Relaxed point defects in Ba7B4Se13 (C2/c)

Each is one defect in a periodic cell, named by the atoms that it adds and removes. Nearby atoms may have rearranged, and its site needn't be the most stable one. Unless it was free, the lattice is the bulk crystal's, which may come from another functional.

Se in place of one Ba atom (B8Ba13Se27, charge -4), loosely relaxed in r2SCAN+rVV10:
48
Lattice="10.4999 0 -0.0031 -0.0214 0 10.5063 5.2499 -12.5033 -0.0015" pbc="T T T"
Se 4.658 -10.593 0.046
Se 11.166 -1.815 0.034
Se 4.501 -2.016 0.127
B 6.116 -9.681 1.045
Se 5.963 -7.767 1.202
B 3.318 -2.834 1.44
Ba 13.302 -8.257 1.544
Se 3.002 -4.799 1.49
Se 7.792 -10.591 1.638
Se 7.853 -1.884 2.124
Ba 10.336 -4.12 2.48
Ba 10.488 -12.383 2.571
Ba 5.212 -12.388 2.709
Se 10.429 -7.349 2.735
Se 2.638 -1.83 2.995
B 7.196 -2.78 3.717
Se 13.136 -10.599 3.785
Se 7.32 -4.752 3.783
Ba 7.519 -8.195 3.888
B 4.139 -9.574 4.527
Se 4.149 -7.626 4.523
Ba 4.111 -4.226 4.472
Se 6.212 -1.797 5.118
Se 9.888 -1.973 5.307
Se 9.519 -10.667 5.434
Se 5.694 -10.431 5.354
Ba 11.656 -8.125 5.663
Se 11.547 -4.798 5.736
B 11.519 -2.84 5.91
Se 2.514 -1.805 6.66
B 8.66 -9.713 6.9
Se 8.629 -7.732 6.911
Se 4.884 -5.309 7.123
Ba 7.899 -4.391 7.088
Se 13.006 -10.575 7.423
Ba 0.001 -0.003 7.898
Ba 5.287 -0.227 7.958
Ba 5.411 -8.086 8.358
Se 7.948 -10.576 8.492
Ba 2.672 -4.162 8.884
B 12.296 -9.659 8.983
Se 12.377 -7.676 8.982
Se 8.104 -1.864 9.006
Se 10.086 -4.713 9.482
B 9.684 -2.808 9.684
Se 6.894 -5.683 9.882
Ba 9.057 -7.883 10.317
Se 11.341 -10.57 10.42

Se in place of one Ba atom (B8Ba13Se27, charge +1, atomic moments summing to 0.7 μB), loosely relaxed in r2SCAN+rVV10:
48
Lattice="10.4999 0 -0.0031 -0.0214 0 10.5063 5.2499 -12.5033 -0.0015" pbc="T T T"
Se 4.332 -2.192 0.009
Se 10.979 -2.015 0.008
B 6.31 -9.583 0.722
Se 6.259 -7.61 0.655
Ba 13.478 -8.186 1.518
Se 7.789 -10.55 1.579
B 3.386 -3.026 1.57
Se 3.147 -4.929 1.657
Se 7.741 -1.918 2.102
Ba 5.214 -12.398 2.627
Se 10.537 -7.371 2.639
Ba 10.328 -4.215 2.624
Ba 10.626 -12.197 2.706
Se 2.775 -1.845 2.962
Se 13.276 -10.519 3.742
Ba 7.567 -8.095 3.718
Se 7.151 -4.791 3.746
B 7.084 -2.815 3.687
B 4.239 -9.564 4.617
Se 4.252 -7.575 4.735
Ba 4.072 -4.227 4.811
Se 10.017 -1.979 5.238
Se 6.261 -1.851 5.194
Se 9.441 -10.582 5.349
Se 5.824 -10.46 5.288
Ba 11.615 -8.197 5.573
Se 11.469 -4.89 5.908
B 11.554 -2.91 5.985
B 8.59 -9.632 6.828
Ba 8.217 -4.239 6.763
Se 8.513 -7.645 6.894
Se 2.565 -2.05 6.879
Se 13.117 -10.618 7.374
Ba 0.097 -0.063 7.847
Ba 5.247 -0.066 7.755
Ba 5.276 -8.414 7.98
Se 5.166 -5.035 8.079
Se 7.92 -10.556 8.409
B 12.399 -9.724 8.946
Se 12.485 -7.73 8.896
Se 7.954 -1.786 8.999
Ba 2.006 -4.466 9.056
Se 9.188 -4.829 9.903
B 9.333 -2.881 9.859
Se 5.962 -3.901 9.984
Ba 9.36 -8.178 10.245
Se 11.489 -10.653 10.394
Se 4.733 -10.528 10.49

Se in place of one Ba atom (B8Ba13Se27, charge +3, atomic moments summing to 0.6 μB), relaxed in r2SCAN+rVV10:
48
Lattice="10.4999 0 -0.0031 -0.0214 0 10.5063 5.2499 -12.5033 -0.0015" pbc="T T T"
Se 4.213 -1.801 0.123
Se 11.054 -2.034 0.232
Se 15.05 -10.931 0.331
Ba 6.404 -4.232 0.444
Se 6.208 -7.918 0.545
B 6.123 -9.851 0.668
Se 7.585 -10.987 1.402
Ba 13.371 -8.153 1.495
B 3.344 -2.706 1.592
Se 3.323 -4.675 1.782
Se 0.684 -0.156 1.882
Se 7.999 -1.876 2.19
Se 10.407 -7.488 2.534
Ba 10.679 -12.37 2.627
Ba 10.477 -4.222 2.826
Se 2.507 -1.698 3.096
Se 13.123 -10.532 3.696
Ba 7.503 -8.239 3.68
Se 7.243 -4.825 3.69
B 7.209 -2.827 3.695
B 4.146 -9.607 4.435
Se 4.261 -7.645 4.55
Se 5.607 -10.782 4.912
Ba 4.195 -4.321 5.087
Se 6.277 -1.869 5.13
Se 9.333 -10.631 5.294
Se 10.032 -1.985 5.27
Ba 11.552 -8.194 5.56
Se 11.555 -4.894 6.011
B 11.551 -2.906 6.042
B 8.507 -9.65 6.764
Se 8.436 -7.659 6.751
Ba 8.233 -4.236 6.827
Se 2.559 -1.96 6.863
Se 13.13 -10.548 7.372
Ba 5.214 -8.306 7.759
Ba 0.018 -0.072 7.798
Ba 5.193 -0.065 7.799
Se 5.368 -5.152 8.005
Se 7.812 -10.529 8.365
B 12.361 -9.635 8.908
Se 12.501 -7.64 8.863
Ba 2.479 -4.358 9.025
Se 7.894 -1.716 9.054
Ba 9.381 -8.013 9.975
Se 9.627 -4.58 9.958
B 9.243 -2.636 10.004
Se 11.375 -10.531 10.333

Se in place of one Ba atom (B8Ba13Se27, charge -1, atomic moments summing to 0.6 μB), loosely relaxed in r2SCAN+rVV10:
48
Lattice="10.4999 0 -0.0031 -0.0214 0 10.5063 5.2499 -12.5033 -0.0015" pbc="T T T"
Se 4.757 -10.531 0.048
Se 11.112 -2.03 0.073
Se 4.22 -1.805 0.223
Se 6.271 -7.607 0.649
B 6.315 -9.575 0.768
Ba 13.486 -8.128 1.532
Se 7.791 -10.536 1.631
Se 3.147 -4.798 1.625
B 3.328 -2.844 1.607
Se 7.833 -1.926 2.149
Ba 5.237 -12.454 2.638
Ba 10.387 -4.199 2.609
Ba 10.575 -12.334 2.704
Se 10.541 -7.39 2.673
Se 2.661 -1.859 3.157
Se 13.262 -10.533 3.716
B 7.156 -2.833 3.713
Ba 7.587 -8.109 3.764
Se 7.244 -4.81 3.783
B 4.246 -9.606 4.579
Se 4.285 -7.626 4.675
Ba 4.071 -4.277 4.731
Se 6.239 -1.893 5.185
Se 5.822 -10.513 5.28
Se 9.973 -2 5.286
Se 9.519 -10.665 5.418
Ba 11.643 -8.218 5.606
Se 11.449 -4.902 5.906
B 11.535 -2.926 5.983
Se 2.568 -2.046 6.822
B 8.658 -9.709 6.879
Se 8.558 -7.721 6.925
Ba 8.118 -4.219 6.9
Se 13.101 -10.655 7.399
Se 5.072 -5.427 7.528
Ba 5.302 -0.337 7.935
Ba 0.141 -0.124 7.911
Ba 5.295 -8.546 7.964
Se 7.995 -10.639 8.457
Se 12.492 -7.749 8.908
B 12.397 -9.742 8.969
Ba 2.243 -4.383 9.032
Se 8.143 -1.73 9.03
Se 5.543 -3.645 9.073
Se 9.453 -4.838 9.857
B 9.476 -2.872 9.857
Ba 9.373 -8.165 10.254
Se 11.507 -10.651 10.439

Se in place of one B atom (B7Ba14Se27, charge +3), relaxed in r2SCAN+rVV10:
48
Lattice="10.4999 0 -0.0031 -0.0214 0 10.5063 5.2499 -12.5033 -0.0015" pbc="T T T"
Se 4.694 -10.455 0.009
Se 4.217 -1.914 0.073
Ba 6.322 -4.359 0.315
B 6.275 -9.56 0.696
Se 6.247 -7.587 0.675
Se 7.83 -1.548 1.416
Se 7.773 -10.527 1.488
Ba 13.391 -8.212 1.512
Se 3.326 -4.86 1.564
B 3.387 -2.861 1.552
Ba 5.372 -12.405 2.514
Ba 10.352 -12.166 2.484
Ba 10.664 -4.285 2.519
Se 10.454 -7.415 2.637
Se 2.705 -1.969 3.147
Se 7.395 -4.719 3.606
Se 13.203 -10.713 3.681
Ba 7.527 -8.285 3.754
Se 7.585 -2.4 4.014
B 4.159 -9.75 4.55
Se 4.203 -7.76 4.598
Ba 4.064 -4.493 4.847
Se 5.744 -1.703 5.187
Se 5.735 -10.632 5.275
Se 10.004 -1.846 5.347
Se 9.395 -10.719 5.388
Ba 11.579 -8.329 5.561
Se 11.404 -4.948 5.831
B 11.495 -3.024 5.965
Se 2.414 -1.97 6.73
B 8.55 -9.701 6.815
Se 8.511 -7.708 6.837
Ba 8.209 -4.458 6.855
Se 13.065 -10.681 7.357
Se 5.284 -5.056 7.793
Ba 5.22 -8.319 7.882
Ba 5.133 -0.032 8.036
Ba 5.287 -12.463 8.055
Se 7.852 -10.541 8.424
Se 12.462 -7.726 8.838
B 12.387 -9.709 8.898
Ba 2.337 -4.429 8.94
Se 7.964 -1.747 9.47
Se 9.478 -4.856 9.842
B 9.576 -2.908 9.921
Ba 9.364 -8.192 10.179
Se 11.523 -10.609 10.399
Se 11.203 -2.065 10.481

Se in place of one B atom (B7Ba14Se27, charge +1), relaxed in r2SCAN+rVV10:
48
Lattice="10.4999 0 -0.0031 -0.0214 0 10.5063 5.2499 -12.5033 -0.0015" pbc="T T T"
Se 11.08 -1.964 0.022
Se 4.196 -1.776 0.197
Ba 6.45 -4.031 0.54
Se 6.151 -9.325 1.067
Ba 13.333 -8.082 1.375
Se 8.005 -10.682 1.52
Se 3.339 -4.75 1.707
B 3.369 -2.754 1.668
Se 7.932 -1.875 2.341
Se 10.426 -7.371 2.538
Ba 5.302 -12.399 2.561
Ba 10.552 -4.168 2.692
Ba 10.595 -12.397 2.772
Se 2.702 -1.882 3.269
Se 13.224 -10.517 3.516
Se 7.237 -4.846 3.746
Ba 7.604 -8.232 3.795
B 7.197 -2.858 3.856
B 4.209 -9.616 4.382
Se 4.242 -7.623 4.427
Ba 4.126 -4.35 4.978
Se 5.749 -10.558 5.133
Se 10.045 -2.078 5.279
Se 6.302 -1.974 5.343
Se 9.439 -10.703 5.379
Ba 11.587 -8.263 5.459
Se 11.562 -4.967 5.998
B 11.593 -2.984 6.034
B 8.559 -9.736 6.822
Se 8.512 -7.743 6.807
Ba 8.294 -4.382 6.871
Se 2.587 -2.072 6.911
Se 13.002 -10.695 7.265
Ba 5.064 -8.552 7.539
Ba 10.517 -0.144 7.82
Ba 5.177 -0.152 7.945
Se 5.345 -5.288 8.205
Se 7.804 -10.617 8.381
Se 12.373 -7.742 8.733
B 12.32 -9.734 8.834
Se 7.987 -1.914 9.001
Ba 2.268 -4.383 9.134
B 9.469 -2.86 9.85
Se 5.979 -6.965 9.971
Se 9.492 -4.839 9.966
Ba 9.23 -8.201 10.082
Se 11.469 -10.611 10.354
Se 4.506 -10.495 10.363

Se in place of one B atom (B7Ba14Se27, charge +2, atomic moments summing to 0.6 μB), loosely relaxed in r2SCAN+rVV10:
48
Lattice="10.4999 0 -0.0031 -0.0214 0 10.5063 5.2499 -12.5033 -0.0015" pbc="T T T"
Se 11.081 -1.951 0.029
Se 4.192 -1.739 0.203
Ba 6.46 -3.971 0.557
Se 6.153 -9.41 0.919
Ba 13.305 -8.048 1.391
Se 7.954 -10.729 1.511
Se 3.339 -4.728 1.694
B 3.364 -2.731 1.662
Se 7.936 -1.873 2.367
Se 10.402 -7.384 2.53
Ba 5.264 -12.462 2.615
Ba 10.551 -4.185 2.684
Ba 10.621 -12.423 2.82
Se 2.702 -1.864 3.27
Se 13.222 -10.509 3.523
Se 7.244 -4.852 3.743
Ba 7.59 -8.207 3.775
B 7.204 -2.87 3.877
B 4.215 -9.617 4.385
Se 4.256 -7.625 4.432
Ba 4.123 -4.352 4.929
Se 5.758 -10.557 5.129
Se 10.063 -2.095 5.271
Se 9.438 -10.696 5.37
Se 6.31 -2.007 5.375
Ba 11.585 -8.258 5.451
Se 11.573 -4.979 5.998
B 11.618 -2.998 6.022
B 8.557 -9.731 6.814
Se 8.491 -7.74 6.8
Ba 8.314 -4.377 6.869
Se 2.619 -2.086 6.887
Se 13.024 -10.688 7.305
Ba 5.09 -8.55 7.544
Ba 10.544 -0.181 7.793
Ba 5.193 -0.176 7.945
Se 5.37 -5.314 8.253
Se 7.824 -10.62 8.381
Se 12.373 -7.724 8.727
B 12.312 -9.703 8.846
Se 7.996 -1.904 8.995
Ba 2.257 -4.36 9.136
B 9.471 -2.846 9.852
Ba 9.259 -8.145 10.05
Se 5.895 -6.914 10.018
Se 9.49 -4.827 9.974
Se 4.423 -10.541 10.349
Se 11.479 -10.605 10.371

Ba in place of one Se atom (B8Ba15Se25, charge +2), loosely relaxed in r2SCAN+rVV10:
48
Lattice="10.4999 0 -0.0031 -0.0214 0 10.5063 5.2499 -12.5033 -0.0015" pbc="T T T"
Se 10.931 -2.073 0.02
Se 4.1 -1.897 0.126
Ba 6.36 -4.242 0.31
B 6.173 -9.547 0.619
Se 6.194 -7.584 0.58
Se 7.642 -10.542 1.441
Ba 13.413 -8.096 1.453
Se 3.289 -4.801 1.652
B 3.327 -2.825 1.655
Ba 10.171 -12.094 2.366
Ba 15.719 -12.471 2.485
Se 7.456 -1.837 2.483
Se 10.45 -7.482 2.608
Ba 10.52 -4.299 2.608
Se 2.715 -1.884 3.233
Se 7.295 -5.02 3.467
Se 13.21 -10.551 3.561
Ba 7.499 -8.255 3.687
B 7.057 -3.12 3.969
B 4.2 -9.645 4.5
Se 4.233 -7.674 4.545
Ba 4.265 -4.33 4.915
Se 5.713 -10.615 5.234
Se 10.05 -2.114 5.206
Se 9.578 -10.892 5.446
Ba 7.329 -0.594 5.424
Ba 11.614 -8.252 5.506
Se 11.632 -4.929 5.896
B 11.646 -2.966 5.981
Se 8.579 -7.846 6.75
Ba 8.223 -4.58 6.653
B 8.641 -9.823 6.808
Se 2.59 -1.957 6.808
Se 13.057 -10.618 7.403
Ba 5.221 -8.306 7.823
Se 5.286 -5.105 7.854
Ba 0.116 -0.108 7.964
Ba 5.006 -0.077 8.34
Se 7.843 -10.567 8.419
Se 7.938 -1.975 8.739
Se 12.407 -7.687 8.818
B 12.34 -9.65 8.932
Ba 2.33 -4.373 8.995
B 9.381 -2.936 9.685
Se 9.414 -4.901 9.79
Ba 9.302 -8.151 10.152
Se 4.601 -10.47 10.425
Se 11.506 -10.546 10.447

Ba in place of one Se atom (B8Ba15Se25, charge +4), loosely relaxed in r2SCAN+rVV10:
48
Lattice="10.4999 0 -0.0031 -0.0214 0 10.5063 5.2499 -12.5033 -0.0015" pbc="T T T"
Se 4.769 -10.376 0.013
Se 4.077 -1.875 0.004
Ba 6.237 -4.328 0.296
Se 6.397 -7.594 0.786
B 6.277 -9.549 0.919
Ba 13.539 -8.074 1.484
B 3.292 -2.793 1.515
Se 3.212 -4.767 1.659
Se 7.596 -10.549 1.979
Se 7.697 -1.955 2.037
Ba 10.292 -0.188 2.085
Ba 10.457 -12.395 2.381
Ba 10.423 -4.214 2.591
Se 10.729 -7.411 2.664
Se 2.546 -1.862 3.082
Ba 7.899 -7.852 3.746
Se 7.094 -4.744 3.673
B 7.035 -2.759 3.673
Se 13.432 -10.828 3.86
B 14.394 -9.392 4.34
Se 4.65 -7.779 4.759
Ba 4.053 -4.146 4.932
Ba 7.05 -11.936 5.086
Se 6.198 -1.709 5.077
Se 9.951 -1.714 5.25
Se 9.753 -10.426 5.356
Ba 11.741 -7.948 5.733
Se 11.357 -4.705 5.85
B 11.461 -2.74 5.969
Ba 8.081 -4.232 6.748
B 8.703 -9.562 6.785
Se 2.454 -1.902 6.94
Se 8.639 -7.612 6.979
Se 13.205 -10.53 7.326
Se 5.163 -5.1 7.789
Ba 5.354 -0.186 7.899
Se 7.728 -10.635 8.1
Ba 5.314 -8.193 8.115
Ba 10.251 -0.188 8.215
B 12.48 -9.685 8.924
Se 12.498 -7.701 8.959
Ba 2.245 -4.454 8.967
Se 7.836 -2.017 9.051
Se 9.295 -5.028 9.82
B 9.313 -3.074 9.786
Ba 9.435 -8.29 10.245
Se 11.629 -10.678 10.375
Se 10.965 -2.25 10.431

Ba in place of one Se atom (B8Ba15Se25, charge -2, atomic moments summing to 0.9 μB), loosely relaxed in r2SCAN+rVV10:
48
Lattice="10.4999 0 -0.0031 -0.0214 0 10.5063 5.2499 -12.5033 -0.0015" pbc="T T T"
Se 11.016 -2.003 0.028
Ba 6.447 -4.237 0.255
Se 4.229 -1.985 0.26
Se 6.119 -7.541 0.501
B 6.139 -9.501 0.652
Ba 13.345 -8.124 1.292
Se 7.56 -10.307 1.704
Se 3.438 -4.874 1.773
B 4.33 -2.905 2.152
Se 7.359 -1.556 2.227
Ba 10.13 -11.95 2.316
Se 10.429 -7.369 2.611
Ba 0.124 -0.002 2.566
Ba 10.723 -4.164 2.663
B 5.966 -2.901 2.885
Se 2.897 -1.858 3.315
Se 13.361 -10.596 3.494
Se 7.05 -4.553 3.629
Ba 7.462 -7.916 3.805
B 4.278 -9.641 4.485
Se 4.201 -7.668 4.502
Ba 4.105 -4.319 4.994
Se 10.049 -2.037 5.234
Se 5.843 -10.5 5.255
Ba 7.154 -0.714 5.279
Ba 11.654 -8.317 5.448
Se 9.791 -10.981 5.567
Se 11.606 -4.937 5.898
B 11.531 -2.959 6.228
Se 8.766 -7.872 6.834
Ba 8.481 -4.661 6.795
Se 2.61 -2.011 6.955
Se 12.946 -10.728 7.328
B 9.668 -9.791 7.391
Ba 5.174 -8.397 7.816
Se 5.379 -5.141 7.809
Ba 0.187 -0.09 7.911
B 11.374 -9.692 8.325
Se 8.038 -10.578 8.495
Ba 5.058 -0.216 8.454
Se 12.259 -7.72 8.646
Se 8.027 -2.004 8.673
Ba 2.335 -4.383 9.111
B 9.524 -2.912 9.6
Se 9.509 -4.874 9.953
Ba 9.261 -8.111 10.149
Se 11.362 -10.472 10.324
Se 4.635 -10.506 10.416

Ba in place of one Se atom (B8Ba15Se25, charge -4), loosely relaxed in r2SCAN+rVV10:
48
Lattice="10.4999 0 -0.0031 -0.0214 0 10.5063 5.2499 -12.5033 -0.0015" pbc="T T T"
Ba 6.631 -4.128 0.308
Se 4.301 -2.017 0.278
Se 6.176 -7.537 0.514
B 6.204 -9.501 0.674
Ba 13.36 -8.105 1.328
Se 7.604 -10.342 1.724
Se 3.464 -4.891 1.846
B 4.369 -2.899 2.197
Se 7.488 -1.651 2.229
Ba 10.149 -12.167 2.391
Ba 0.059 -0.09 2.451
Se 10.439 -7.299 2.613
Ba 10.659 -4.073 2.643
B 5.928 -2.803 3.071
Se 2.718 -1.884 3.226
Se 13.348 -10.554 3.492
Se 6.979 -4.631 3.609
Ba 7.455 -7.89 3.76
B 4.26 -9.599 4.478
Se 4.19 -7.624 4.548
Ba 4.011 -4.158 5.073
Se 5.843 -10.478 5.184
Se 10.029 -2.072 5.348
Ba 7.243 -0.744 5.272
Ba 11.625 -8.227 5.507
Se 9.801 -10.967 5.581
Se 11.494 -4.91 6.132
Ba 8.313 -4.72 6.663
Se 8.714 -7.913 6.817
B 11.043 -2.995 7.008
Se 2.46 -2.029 7.134
Se 12.94 -10.689 7.315
B 9.669 -9.805 7.407
Ba 5.198 -8.399 7.818
Ba 5.389 -12.463 7.861
Se 5.343 -5.197 7.878
B 11.38 -9.711 8.347
Se 8.049 -2.039 8.391
Ba 5.06 -0.305 8.408
Se 8.061 -10.582 8.531
Se 12.313 -7.757 8.704
B 10.024 -2.959 8.666
Ba 2.441 -4.413 9.231
Se 9.625 -4.841 9.657
Ba 9.325 -8.045 10.114
Se 11.342 -10.522 10.343
Se 10.978 -1.984 10.291
Se 4.662 -10.468 10.44

Ba in place of one Se atom (B8Ba15Se25, charge +3, atomic moments summing to 0.5 μB), loosely relaxed in r2SCAN+rVV10:
48
Lattice="10.4999 0 -0.0031 -0.0214 0 10.5063 5.2499 -12.5033 -0.0015" pbc="T T T"
Se 10.947 -2.187 0.022
Se 4.086 -1.834 0.052
Ba 6.228 -4.327 0.31
Se 6.422 -7.587 0.732
B 6.308 -9.541 0.857
Ba 13.552 -8.072 1.529
B 3.277 -2.751 1.551
Se 3.196 -4.731 1.668
Se 7.632 -10.577 1.872
Se 7.676 -1.995 2.051
Ba 10.137 -0.05 2.2
Ba 10.513 -12.363 2.462
Se 10.678 -7.37 2.625
Ba 10.396 -4.186 2.636
Se 2.532 -1.831 3.12
Se 13.258 -10.599 3.707
Ba 7.844 -7.908 3.734
Se 7.088 -4.774 3.695
B 7.014 -2.793 3.69
B 4.3 -9.712 4.346
Se 4.631 -7.85 4.694
Ba 4.029 -4.217 4.945
Ba 6.986 -11.857 5.079
Se 6.165 -1.769 5.105
Se 9.75 -10.444 5.345
Se 9.919 -1.74 5.286
Ba 11.867 -8.041 5.612
Se 11.349 -4.729 5.885
B 11.442 -2.762 5.988
B 8.723 -9.551 6.777
Ba 8.067 -4.249 6.77
Se 8.711 -7.605 6.934
Se 2.436 -1.901 6.936
Se 13.212 -10.589 7.316
Se 5.138 -5.074 7.837
Ba 5.327 -0.178 7.903
Ba 5.309 -8.186 8.027
Se 7.748 -10.599 8.116
Ba 10.287 -0.187 8.245
B 12.491 -9.705 8.9
Se 12.527 -7.722 8.92
Ba 2.201 -4.424 9.003
Se 7.843 -2.01 9.042
Se 9.313 -4.994 9.846
B 9.314 -3.04 9.823
Ba 9.454 -8.278 10.222
Se 11.617 -10.682 10.352
Se 4.754 -10.354 10.487

Ba in place of one Se atom (B8Ba15Se25, charge +1, atomic moments summing to 0.4 μB), loosely relaxed in r2SCAN+rVV10:
48
Lattice="10.4999 0 -0.0031 -0.0214 0 10.5063 5.2499 -12.5033 -0.0015" pbc="T T T"
Se 10.925 -2.072 0.049
Se 4.118 -1.899 0.149
Ba 6.391 -4.246 0.293
B 6.187 -9.569 0.626
Se 6.202 -7.605 0.591
Se 7.666 -10.553 1.448
Ba 13.408 -8.091 1.44
Se 3.272 -4.796 1.646
B 3.318 -2.822 1.664
Ba 10.193 -12.126 2.384
Ba 15.727 -12.47 2.481
Se 7.506 -1.858 2.473
Se 10.461 -7.471 2.596
Ba 10.499 -4.281 2.627
Se 2.699 -1.88 3.239
Se 7.267 -5.025 3.484
Se 13.203 -10.547 3.554
Ba 7.517 -8.258 3.702
B 7.025 -3.118 3.968
B 4.194 -9.642 4.492
Se 4.243 -7.674 4.53
Ba 4.228 -4.303 4.951
Se 5.698 -10.609 5.245
Se 10.079 -2.077 5.185
Se 9.574 -10.85 5.419
Ba 7.328 -0.604 5.439
Ba 11.609 -8.226 5.51
Se 11.623 -4.947 5.89
B 11.591 -2.965 6.12
Ba 8.292 -4.523 6.681
B 8.627 -9.805 6.794
Se 8.56 -7.831 6.759
Se 2.658 -1.961 6.806
Se 13.067 -10.611 7.397
Ba 5.212 -8.307 7.823
Se 5.286 -5.126 7.864
Ba 0.12 -0.226 7.938
Ba 4.993 -0.121 8.252
Se 7.815 -10.556 8.397
Se 7.921 -1.962 8.736
Se 12.41 -7.69 8.826
B 12.342 -9.652 8.929
Ba 2.26 -4.33 8.965
B 9.413 -2.944 9.62
Se 9.419 -4.917 9.8
Ba 9.309 -8.131 10.147
Se 4.62 -10.486 10.415
Se 11.488 -10.545 10.437

Ba in place of one Se atom (B8Ba15Se25, charge -1, atomic moments summing to 0.4 μB), loosely relaxed in r2SCAN+rVV10:
48
Lattice="10.4999 0 -0.0031 -0.0214 0 10.5063 5.2499 -12.5033 -0.0015" pbc="T T T"
Se 11.028 -2.011 0.021
Ba 6.428 -4.258 0.277
Se 4.218 -1.99 0.251
Se 6.127 -7.536 0.504
B 6.14 -9.493 0.659
Ba 13.345 -8.115 1.303
Se 7.565 -10.31 1.696
Se 3.424 -4.873 1.783
B 4.317 -2.908 2.149
Se 7.359 -1.562 2.212
Ba 10.121 -11.949 2.311
Ba 5.378 -12.491 2.562
Se 10.424 -7.36 2.617
Ba 10.686 -4.173 2.644
B 5.963 -2.892 2.886
Se 2.893 -1.868 3.322
Se 13.369 -10.586 3.486
Se 7.055 -4.549 3.628
Ba 7.461 -7.931 3.797
B 4.281 -9.635 4.488
Se 4.203 -7.663 4.52
Ba 4.126 -4.35 4.963
Se 5.85 -10.498 5.248
Se 10.035 -2.047 5.246
Ba 7.147 -0.67 5.254
Ba 11.652 -8.345 5.436
Se 9.801 -11.012 5.582
Se 11.587 -4.908 5.931
B 11.61 -2.942 6.041
Se 8.775 -7.887 6.84
Ba 8.385 -4.729 6.76
Se 2.535 -2.007 6.964
Se 12.964 -10.722 7.329
B 9.681 -9.805 7.398
Ba 5.166 -8.383 7.818
Se 5.352 -5.124 7.811
Ba 5.422 -12.475 7.93
B 11.387 -9.689 8.331
Se 8.062 -10.596 8.503
Ba 5.119 -0.206 8.479
Se 12.252 -7.708 8.633
Se 8.076 -2.029 8.667
Ba 2.387 -4.433 9.144
B 9.483 -2.909 9.716
Se 9.514 -4.87 9.93
Ba 9.264 -8.128 10.161
Se 11.388 -10.464 10.332
Se 4.624 -10.49 10.437

Ba in place of one Se atom (B8Ba15Se25, charge -3, atomic moments summing to 0.4 μB), loosely relaxed in r2SCAN+rVV10:
48
Lattice="10.4999 0 -0.0031 -0.0214 0 10.5063 5.2499 -12.5033 -0.0015" pbc="T T T"
Ba 6.652 -4.127 0.195
Se 4.295 -2.016 0.307
Se 6.153 -7.511 0.517
B 6.175 -9.474 0.666
Ba 13.352 -8.107 1.324
Se 7.58 -10.325 1.703
Se 3.437 -4.873 1.875
B 4.345 -2.919 2.194
Ba 10.167 -11.985 2.331
Se 7.405 -1.62 2.295
Ba 0.106 -0.086 2.47
Se 10.429 -7.296 2.614
Ba 10.704 -4.087 2.669
B 5.962 -2.942 2.924
Se 2.886 -1.83 3.328
Se 13.356 -10.589 3.479
Se 6.954 -4.635 3.613
Ba 7.454 -7.932 3.772
B 4.262 -9.631 4.473
Se 4.196 -7.654 4.534
Ba 3.953 -4.255 5.101
Se 5.843 -10.505 5.189
Ba 7.206 -0.721 5.348
Se 10.015 -2.064 5.357
Ba 11.629 -8.235 5.502
Se 9.805 -10.981 5.58
Se 11.479 -4.911 6.126
Ba 8.331 -4.74 6.66
Se 8.719 -7.916 6.807
B 11.042 -2.99 7.01
Se 2.467 -2.046 7.145
Se 12.958 -10.676 7.309
B 9.675 -9.799 7.397
Ba 5.192 -8.403 7.815
Ba 5.418 -12.46 7.887
Se 5.348 -5.185 7.852
B 11.389 -9.697 8.331
Se 8.05 -2.037 8.39
Ba 5.025 -0.291 8.449
Se 8.066 -10.566 8.527
Se 12.308 -7.746 8.693
B 10.024 -2.959 8.674
Ba 2.43 -4.424 9.237
Se 9.632 -4.844 9.647
Ba 9.315 -8.035 10.107
Se 11.357 -10.5 10.321
Se 10.966 -1.991 10.318
Se 4.647 -10.461 10.442

B in place of one Se atom (B9Ba14Se25, charge +1), loosely relaxed in r2SCAN+rVV10:
48
Lattice="10.4999 0 -0.0031 -0.0214 0 10.5063 5.2499 -12.5033 -0.0015" pbc="T T T"
Se 11.081 -2.058 0.015
Se 4.257 -1.882 0.118
Ba 6.422 -4.294 0.334
Se 6.341 -7.643 0.549
B 6.345 -9.616 0.659
Se 7.811 -10.56 1.544
Ba 13.561 -8.229 1.5
Se 3.328 -4.826 1.631
B 3.395 -2.838 1.581
Se 7.886 -1.856 2.097
Se 10.618 -7.427 2.514
Ba 5.346 -12.443 2.619
Ba 10.55 -12.36 2.626
Ba 10.548 -4.181 2.601
Se 2.714 -1.917 3.156
Ba 7.727 -8.105 3.621
Se 7.267 -4.752 3.642
B 7.201 -2.76 3.677
Se 13.382 -10.655 3.9
Se 4.575 -7.454 4.375
B 4.09 -9.168 5.046
Ba 4.172 -4.252 4.962
Se 10.013 -1.979 5.232
Se 6.328 -1.819 5.15
Se 9.33 -10.671 5.257
Ba 11.654 -8.245 5.451
B 13.998 -10.261 5.918
Se 11.508 -4.919 5.889
B 11.54 -2.943 5.946
B 8.567 -9.686 6.748
Se 8.579 -7.702 6.792
Ba 8.202 -4.319 6.765
Se 2.515 -2.028 6.84
Se 13 -11.019 7.401
Ba 5.315 -8.257 7.831
Se 5.28 -5.112 7.89
Ba 5.05 -0.362 7.86
Ba 0.083 -0.163 7.925
Se 7.852 -10.576 8.322
Se 12.582 -7.831 8.738
B 12.412 -9.768 8.857
Ba 2.33 -4.404 9.013
Se 8.008 -1.961 8.961
Se 9.498 -4.921 9.844
B 9.475 -2.938 9.792
Ba 9.43 -8.226 10.094
Se 11.546 -10.73 10.292
Se 4.747 -10.539 10.472
